Relaxed structures from a DFT study of Ag on Ta's site at the top of the slip by 1/2[1-11] on (110) in Ta (Im-3m)

They can include metastable forms and reference structures, such as a clean host or a free molecule. Learned potentials proposed many of the starting structures, and made any amorphous part.

A guest at one site (AgTa107), relaxed in r2SCAN with the slip held:
108
Lattice="7.6326 -5.3971 0 1.9081 10.7941 0 -1.4311 0 21.1746" pbc="T T T"
Ta 5.723 -4.045 1.095
Ta 1.91 -1.353 1.093
Ta 4.77 -1.35 1.094
Ta 7.63 -1.348 1.096
Ta 3.819 1.347 1.092
Ta 6.679 1.349 1.093
Ta 0.955 1.352 1.082
Ta 2.862 4.048 1.095
Ta 5.722 4.048 1.09
Ta 8.586 4.05 1.082
Ta 1.91 6.747 1.097
Ta 4.769 6.744 1.096
Ta 3.818 -2.7 3.419
Ta 6.688 -2.703 3.446
Ta 0.001 -0.002 3.423
Ta 2.86 0.002 3.437
Ta 5.727 -0.004 3.444
Ta 1.917 2.711 3.417
Ta 4.768 2.699 3.432
Ta 7.621 2.69 3.416
Ta 0.952 5.399 3.442
Ta 3.812 5.401 3.445
Ta 6.682 5.393 3.438
Ta 2.857 8.1 3.445
Ta 5.713 -4.034 5.739
Ta 1.924 -1.364 5.735
Ta 0.986 1.362 5.691
Ta 8.555 4.037 5.693
Ta 4.772 -1.357 5.768
Ta 7.63 -1.361 5.775
Ta 3.82 1.345 5.758
Ta 6.684 1.355 5.758
Ta 2.853 4.044 5.756
Ta 5.721 4.051 5.758
Ta 1.909 6.76 5.774
Ta 4.769 6.751 5.768
Ag 0.004 -0.003 7.988
Ta 3.816 -2.699 8.121
Ta 6.691 -2.685 8.124
Ta 2.91 -0.009 8.07
Ta 5.722 -0.003 8.122
Ta 1.916 2.688 8.097
Ta 4.771 2.698 8.097
Ta 7.625 2.715 8.098
Ta 0.953 5.399 8.12
Ta 3.817 5.402 8.123
Ta 6.63 5.405 8.073
Ta 2.849 8.078 8.116
Ta 5.258 -2.715 10.589
Ta 1.42 0.028 10.552
Ta 4.268 -0.002 10.587
Ta 7.148 -0.012 10.597
Ta 0.487 2.733 10.608
Ta 3.339 2.706 10.584
Ta 6.206 2.687 10.583
Ta 2.395 5.4 10.597
Ta 5.273 5.4 10.587
Ta 8.114 5.377 10.555
Ta 1.423 8.057 10.605
Ta 4.28 8.12 10.585
Ta 3.338 -1.353 12.936
Ta 6.199 -1.353 12.939
Ta -0.487 1.34 12.913
Ta 2.378 1.341 12.916
Ta 5.24 1.349 12.926
Ta 1.432 4.048 12.935
Ta 4.301 4.049 12.925
Ta 7.162 4.056 12.915
Ta 0.477 6.745 12.936
Ta 6.205 6.749 12.937
Ta 3.34 6.752 12.937
Ta 2.394 9.453 12.913
Ta 5.249 -2.701 15.249
Ta 1.429 -0.001 15.246
Ta 4.293 -0.002 15.247
Ta 0.478 2.692 15.244
Ta 3.343 2.698 15.246
Ta 6.2 2.7 15.243
Ta 5.247 5.398 15.248
Ta 8.111 5.399 15.246
Ta 1.43 8.1 15.244
Ta 4.29 8.098 15.248
Ta 7.157 -0.001 15.254
Ta 2.385 5.398 15.252
Ta 3.341 -1.349 17.591
Ta 6.204 -1.349 17.594
Ta -0.473 1.349 17.588
Ta 2.388 1.351 17.589
Ta 5.249 1.35 17.592
Ta 1.43 4.048 17.593
Ta 4.289 4.047 17.59
Ta 7.151 4.046 17.588
Ta 0.475 6.746 17.594
Ta 3.338 6.748 17.593
Ta 6.202 6.746 17.59
Ta 2.384 9.444 17.586
Ta 5.249 -2.7 19.931
Ta 1.429 0 19.924
Ta 4.293 -0.001 19.935
Ta 7.155 0.001 19.927
Ta 0.479 2.698 19.925
Ta 3.341 2.699 19.925
Ta 6.201 2.699 19.925
Ta 2.383 5.398 19.934
Ta 5.249 5.397 19.927
Ta 8.108 5.396 19.924
Ta 1.431 8.098 19.929
Ta 4.294 8.096 19.93

A guest at one site (AgTa107), relaxed in r2SCAN with the slip held:
108
Lattice="7.6326 -5.3971 0 1.9081 10.7941 0 -1.4311 0 21.1746" pbc="T T T"
Ta 5.73 -4.048 1.101
Ta 7.635 -1.351 1.101
Ta 1.905 -1.346 1.104
Ta 4.768 -1.35 1.068
Ta 3.81 1.35 1.099
Ta 6.679 1.349 1.094
Ta 0.955 1.351 1.095
Ta 5.725 4.048 1.095
Ta 8.582 4.039 1.081
Ta 2.868 4.056 1.082
Ta 1.909 6.745 1.095
Ta 4.771 6.747 1.097
Ta 3.819 -2.698 3.442
Ta 6.675 -2.695 3.414
Ta -0.017 -0.028 3.377
Ta 2.867 -0.004 3.414
Ta 5.72 0 3.441
Ta 1.927 2.725 3.378
Ta 4.765 2.696 3.438
Ta 7.637 2.705 3.436
Ta 0.948 5.39 3.442
Ta 3.811 5.391 3.435
Ta 6.685 5.403 3.44
Ta 2.866 8.101 3.442
Ta 5.686 -4.047 5.748
Ta 4.77 -1.349 5.749
Ag 0.954 1.349 5.736
Ta 3.854 1.35 5.744
Ta 1.924 -1.378 5.754
Ta 7.615 -1.322 5.754
Ta 6.675 1.343 5.755
Ta 5.726 4.048 5.757
Ta 8.58 4.037 5.757
Ta 2.87 4.058 5.756
Ta 1.909 6.746 5.753
Ta 4.775 6.751 5.755
Ta 3.818 -2.682 8.085
Ta 6.672 -2.702 8.113
Ta -0.019 -0.043 8.119
Ta 2.868 0.003 8.108
Ta 5.727 -0.016 8.084
Ta 1.924 2.74 8.12
Ta 4.758 2.68 8.097
Ta 7.638 2.711 8.098
Ta 0.95 5.396 8.094
Ta 3.812 5.386 8.099
Ta 6.686 5.412 8.098
Ta 2.87 8.1 8.093
Ta 5.246 -2.698 10.584
Ta 1.425 -0.005 10.572
Ta 4.297 0.002 10.579
Ta 7.153 0.004 10.578
Ta 0.48 2.701 10.576
Ta 3.342 2.693 10.592
Ta 6.207 2.704 10.576
Ta 2.381 5.386 10.583
Ta 5.244 5.397 10.579
Ta 8.105 5.401 10.591
Ta 1.438 8.1 10.582
Ta 4.296 8.094 10.578
Ta 3.341 -1.351 12.928
Ta 6.201 -1.346 12.927
Ta 2.382 1.342 12.933
Ta -0.474 1.355 12.933
Ta 5.244 1.353 12.925
Ta 1.431 4.044 12.929
Ta 7.157 4.044 12.933
Ta 4.29 4.052 12.936
Ta 0.48 6.746 12.928
Ta 3.338 6.746 12.93
Ta 6.204 6.746 12.927
Ta 2.385 9.446 12.93
Ta 5.247 -2.697 15.245
Ta 1.43 -0.003 15.247
Ta 4.292 0 15.246
Ta 7.158 0.003 15.247
Ta 3.341 2.699 15.249
Ta 5.246 5.397 15.248
Ta 8.109 5.398 15.248
Ta 1.43 8.093 15.249
Ta 4.293 8.096 15.247
Ta 0.478 2.699 15.251
Ta 6.202 2.698 15.252
Ta 2.386 5.396 15.253
Ta 6.204 -1.35 17.591
Ta 3.337 -1.349 17.59
Ta -0.48 1.349 17.591
Ta 2.384 1.349 17.589
Ta 5.25 1.348 17.595
Ta 1.434 4.047 17.591
Ta 4.294 4.049 17.589
Ta 7.155 4.049 17.59
Ta 0.479 6.745 17.588
Ta 3.338 6.748 17.595
Ta 6.201 6.748 17.59
Ta 2.382 9.445 17.593
Ta 5.246 -2.696 19.932
Ta 1.433 -0.003 19.932
Ta 4.294 0 19.929
Ta 7.153 -0.002 19.929
Ta 0.478 2.695 19.922
Ta 3.342 2.697 19.929
Ta 6.202 2.699 19.928
Ta 2.385 5.395 19.93
Ta 5.247 5.4 19.929
Ta 8.109 5.4 19.922
Ta 1.432 8.097 19.932
Ta 4.293 8.097 19.93

A guest at one site (AgTa107), relaxed in r2SCAN with the slip held:
108
Lattice="7.6326 -5.3971 0 1.9081 10.7941 0 -1.4311 0 21.1746" pbc="T T T"
Ta 0.974 1.376 1.048
Ta 8.568 4.021 1.046
Ta 5.72 -4.043 1.079
Ta 1.914 -1.356 1.079
Ta 4.767 -1.353 1.097
Ta 7.626 -1.356 1.097
Ta 3.809 1.343 1.096
Ta 6.685 1.357 1.092
Ta 2.855 4.041 1.092
Ta 5.731 4.056 1.099
Ta 4.773 6.749 1.098
Ta 1.913 6.753 1.097
Ta 3.816 -2.698 3.427
Ta 6.667 -2.657 3.43
Ag 0.001 -0.001 3.417
Ta 2.904 0 3.426
Ta 5.72 -0.001 3.433
Ta 1.919 2.715 3.431
Ta 4.771 2.698 3.435
Ta 7.621 2.683 3.432
Ta 0.954 5.397 3.434
Ta 3.82 5.398 3.431
Ta 6.636 5.397 3.43
Ta 2.875 8.054 3.43
Ta 4.772 -1.353 5.74
Ta 7.632 -1.358 5.747
Ta 3.811 1.341 5.747
Ta 5.729 4.054 5.748
Ta 4.77 6.75 5.739
Ta 1.91 6.756 5.748
Ta 5.715 -4.041 5.755
Ta 1.917 -1.355 5.757
Ta 0.971 1.369 5.783
Ta 6.684 1.355 5.752
Ta 2.857 4.043 5.75
Ta 8.568 4.028 5.785
Ta 3.818 -2.7 8.112
Ta 6.681 -2.705 8.091
Ta 0.001 0 8.089
Ta 2.862 -0.013 8.086
Ta 5.727 0 8.097
Ta 1.913 2.689 8.104
Ta 4.77 2.697 8.098
Ta 7.626 2.711 8.105
Ta 0.953 5.398 8.097
Ta 3.813 5.396 8.096
Ta 6.681 5.409 8.085
Ta 2.859 8.102 8.093
Ta 5.25 -2.699 10.579
Ta 1.427 0.003 10.578
Ta 4.288 0.003 10.577
Ta 7.155 -0.001 10.585
Ta 0.475 2.702 10.58
Ta 3.34 2.706 10.586
Ta 6.2 2.69 10.586
Ta 2.386 5.399 10.584
Ta 5.251 5.393 10.576
Ta 8.114 5.393 10.577
Ta 1.433 8.093 10.582
Ta 4.292 8.096 10.58
Ta 3.341 -1.348 12.929
Ta 6.201 -1.349 12.934
Ta -0.476 1.348 12.929
Ta 2.387 1.35 12.93
Ta 5.249 1.35 12.934
Ta 1.431 4.046 12.934
Ta 4.291 4.049 12.93
Ta 7.154 4.048 12.931
Ta 0.477 6.745 12.933
Ta 3.34 6.747 12.931
Ta 6.199 6.746 12.928
Ta 2.386 9.446 12.928
Ta 5.249 -2.7 15.249
Ta 1.431 0.001 15.247
Ta 7.157 0 15.248
Ta 0.479 2.697 15.249
Ta 3.339 2.698 15.247
Ta 6.202 2.699 15.25
Ta 5.246 5.398 15.247
Ta 8.107 5.398 15.249
Ta 1.429 8.097 15.248
Ta 4.292 8.097 15.246
Ta 4.296 -0.001 15.251
Ta 2.384 5.396 15.252
Ta 3.341 -1.351 17.592
Ta 6.201 -1.351 17.594
Ta -0.479 1.346 17.588
Ta 2.387 1.347 17.593
Ta 5.249 1.349 17.591
Ta 1.431 4.046 17.592
Ta 4.291 4.05 17.593
Ta 7.155 4.052 17.588
Ta 0.479 6.747 17.594
Ta 3.338 6.75 17.592
Ta 6.2 6.748 17.593
Ta 2.386 9.443 17.593
Ta 5.249 -2.703 19.94
Ta 1.427 -0.003 19.938
Ta 4.293 0.001 19.931
Ta 7.155 0.001 19.932
Ta 0.482 2.703 19.922
Ta 3.338 2.698 19.932
Ta 6.197 2.695 19.922
Ta 2.385 5.396 19.932
Ta 5.253 5.398 19.939
Ta 8.11 5.397 19.939
Ta 1.431 8.101 19.94
Ta 4.293 8.094 19.909

A guest at one site (AgTa107), relaxed in r2SCAN with the slip held:
108
Lattice="7.6326 -5.3971 0 1.9081 10.7941 0 -1.4311 0 21.1746" pbc="T T T"
Ta 5.682 -4.045 1.09
Ta 1.925 -1.392 1.089
Ta 4.77 -1.349 1.093
Ta 7.615 -1.308 1.089
Ag 0.954 1.349 1.092
Ta 3.859 1.348 1.087
Ta 6.677 1.35 1.09
Ta 5.725 4.048 1.089
Ta 8.579 4.034 1.089
Ta 2.871 4.061 1.089
Ta 1.907 6.745 1.089
Ta 4.772 6.745 1.091
Ta 3.819 -2.697 3.424
Ta 6.671 -2.693 3.445
Ta 2.867 -0.005 3.442
Ta 5.721 -0.001 3.423
Ta 4.764 2.693 3.422
Ta 7.639 2.706 3.428
Ta 0.949 5.391 3.424
Ta 3.811 5.39 3.427
Ta 6.686 5.402 3.424
Ta 2.867 8.1 3.424
Ta -0.017 -0.025 3.467
Ta 1.925 2.723 3.469
Ta 5.73 -4.049 5.741
Ta 7.633 -1.355 5.742
Ta 1.907 -1.345 5.743
Ta 0.953 1.35 5.74
Ta 3.811 1.352 5.739
Ta 6.678 1.35 5.744
Ta 5.726 4.048 5.746
Ta 1.908 6.745 5.746
Ta 4.772 6.745 5.745
Ta 4.77 -1.348 5.767
Ta 8.585 4.04 5.759
Ta 2.865 4.055 5.758
Ta 3.815 -2.699 8.096
Ta 6.679 -2.699 8.096
Ta 0.005 0.001 8.099
Ta 2.865 0.002 8.094
Ta 5.722 -0.003 8.097
Ta 1.907 2.699 8.1
Ta 4.768 2.7 8.094
Ta 7.63 2.699 8.098
Ta 0.951 5.397 8.095
Ta 3.817 5.397 8.099
Ta 6.682 5.395 8.094
Ta 2.863 8.095 8.095
Ta 5.246 -2.698 10.581
Ta 1.432 0 10.582
Ta 4.293 -0.001 10.582
Ta 7.158 0 10.58
Ta 0.477 2.698 10.583
Ta 3.343 2.699 10.582
Ta 6.203 2.7 10.584
Ta 2.385 5.397 10.585
Ta 5.246 5.397 10.581
Ta 8.108 5.398 10.584
Ta 1.43 8.095 10.585
Ta 4.291 8.096 10.578
Ta 3.338 -1.35 12.929
Ta 6.205 -1.351 12.933
Ta 2.385 1.349 12.931
Ta 5.25 1.347 12.933
Ta -0.478 1.35 12.934
Ta 1.435 4.047 12.931
Ta 4.294 4.048 12.927
Ta 7.154 4.048 12.929
Ta 0.477 6.744 12.928
Ta 3.336 6.749 12.931
Ta 6.2 6.748 12.931
Ta 2.382 9.447 12.932
Ta 4.294 -0.001 15.248
Ta 0.477 2.696 15.247
Ta 6.203 2.698 15.248
Ta 2.386 5.396 15.25
Ta 5.246 5.399 15.249
Ta 8.108 5.399 15.247
Ta 4.292 8.097 15.249
Ta 5.245 -2.697 15.253
Ta 1.431 -0.002 15.252
Ta 7.155 0 15.251
Ta 3.342 2.698 15.25
Ta 1.432 8.096 15.251
Ta 6.202 -1.351 17.602
Ta 3.339 -1.35 17.571
Ta -0.476 1.349 17.602
Ta 2.38 1.349 17.601
Ta 5.245 1.35 17.595
Ta 4.293 4.049 17.595
Ta 7.153 4.044 17.586
Ta 1.434 4.051 17.585
Ta 0.476 6.746 17.594
Ta 3.341 6.746 17.595
Ta 6.207 6.745 17.601
Ta 2.385 9.447 17.601
Ta 5.238 -2.691 19.915
Ta 1.444 -0.008 19.915
Ta 4.291 -0.001 19.937
Ta 7.149 -0.006 19.934
Ta 0.492 2.72 19.888
Ta 3.332 2.693 19.933
Ta 6.207 2.708 19.928
Ta 2.378 5.389 19.928
Ta 5.255 5.403 19.935
Ta 8.096 5.374 19.887
Ta 1.435 8.103 19.934
Ta 4.296 8.096 19.939

A guest at one site (AgTa107), relaxed in r2SCAN with the slip held:
108
Lattice="7.6326 -5.3971 0 1.9081 10.7941 0 -1.4311 0 21.1746" pbc="T T T"
Ta 5.729 -4.045 1.083
Ta 1.89 -1.373 1.129
Ta 4.778 -1.357 1.102
Ta 7.63 -1.352 1.081
Ta 6.671 1.341 1.083
Ta 0.945 1.359 1.102
Ta 3.833 1.372 1.131
Ta 2.859 4.041 1.083
Ta 5.718 4.038 1.088
Ta 8.592 4.053 1.085
Ta 1.914 6.756 1.089
Ta 4.776 6.754 1.084
Ta 3.816 -2.694 3.422
Ta 0.005 0.002 3.421
Ta 2.862 -0.001 3.42
Ta 5.72 -0.001 3.42
Ta 1.909 2.694 3.422
Ta 4.772 2.703 3.435
Ta 7.633 2.697 3.43
Ta 0.953 5.398 3.426
Ta 3.816 5.398 3.428
Ta 6.679 5.396 3.428
Ta 2.859 8.093 3.435
Ta 6.681 -2.699 3.454
Ta 5.722 -4.049 5.75
Ta 4.773 -1.352 5.745
Ta 7.635 -1.351 5.749
Ta 6.68 1.345 5.748
Ta 0.951 1.351 5.746
Ta 2.862 4.046 5.747
Ta 5.723 4.046 5.75
Ta 8.584 4.051 5.749
Ta 1.909 6.749 5.749
Ta 4.772 6.75 5.747
Ta 1.908 -1.345 5.752
Ta 3.816 1.346 5.752
Ta 3.815 -2.698 8.096
Ta 6.681 -2.699 8.098
Ta -0.001 0.003 8.098
Ta 2.864 0.002 8.098
Ta 5.727 -0.001 8.097
Ta 1.909 2.699 8.099
Ta 4.769 2.694 8.099
Ta 7.632 2.698 8.1
Ta 0.958 5.397 8.095
Ta 3.815 5.397 8.1
Ta 6.674 5.395 8.096
Ta 2.86 8.1 8.098
Ta 5.245 -2.698 10.582
Ta 1.429 -0.002 10.582
Ta 4.294 -0.003 10.582
Ta 7.16 0.002 10.584
Ta 0.478 2.698 10.584
Ta 3.342 2.694 10.582
Ta 6.202 2.699 10.581
Ta 2.387 5.397 10.58
Ta 5.244 5.397 10.585
Ta 8.107 5.398 10.583
Ta 1.432 8.1 10.581
Ta 4.292 8.095 10.581
Ta 3.342 -1.351 12.934
Ta 6.204 -1.348 12.93
Ta 2.385 1.345 12.929
Ta 5.25 1.346 12.931
Ta -0.48 1.352 12.935
Ta 1.429 4.044 12.933
Ta 4.293 4.045 12.931
Ta 7.154 4.052 12.932
Ta 0.478 6.748 12.931
Ta 3.34 6.748 12.934
Ta 6.199 6.748 12.931
Ta 2.386 9.448 12.928
Ta 5.245 -2.698 15.226
Ta 3.343 2.701 15.245
Ta 1.429 8.091 15.245
Ta 1.431 0.001 15.26
Ta 4.289 -0.002 15.259
Ta 7.155 0.001 15.252
Ta 0.477 2.694 15.258
Ta 6.201 2.7 15.25
Ta 2.385 5.396 15.252
Ta 5.248 5.396 15.254
Ta 8.114 5.398 15.26
Ta 4.293 8.101 15.259
Ta 2.368 9.422 17.55
Ta 3.348 -1.359 17.579
Ta 6.197 -1.352 17.597
Ta 5.242 1.344 17.595
Ta -0.485 1.357 17.578
Ta 2.403 1.373 17.551
Ta 1.426 4.04 17.596
Ta 4.287 4.038 17.592
Ta 7.163 4.056 17.597
Ta 6.204 6.749 17.599
Ta 0.483 6.757 17.592
Ta 3.342 6.753 17.597
Ta 5.247 -2.699 19.927
Ag 1.431 0 19.927
Ta 4.338 -0.002 19.926
Ta 7.155 0.001 19.926
Ta 0.459 2.743 19.927
Ta 3.347 2.709 19.927
Ta 6.201 2.699 19.927
Ta 2.385 5.397 19.927
Ta 5.248 5.397 19.929
Ta 8.065 5.399 19.929
Ta 1.423 8.085 19.928
Ta 4.311 8.051 19.928
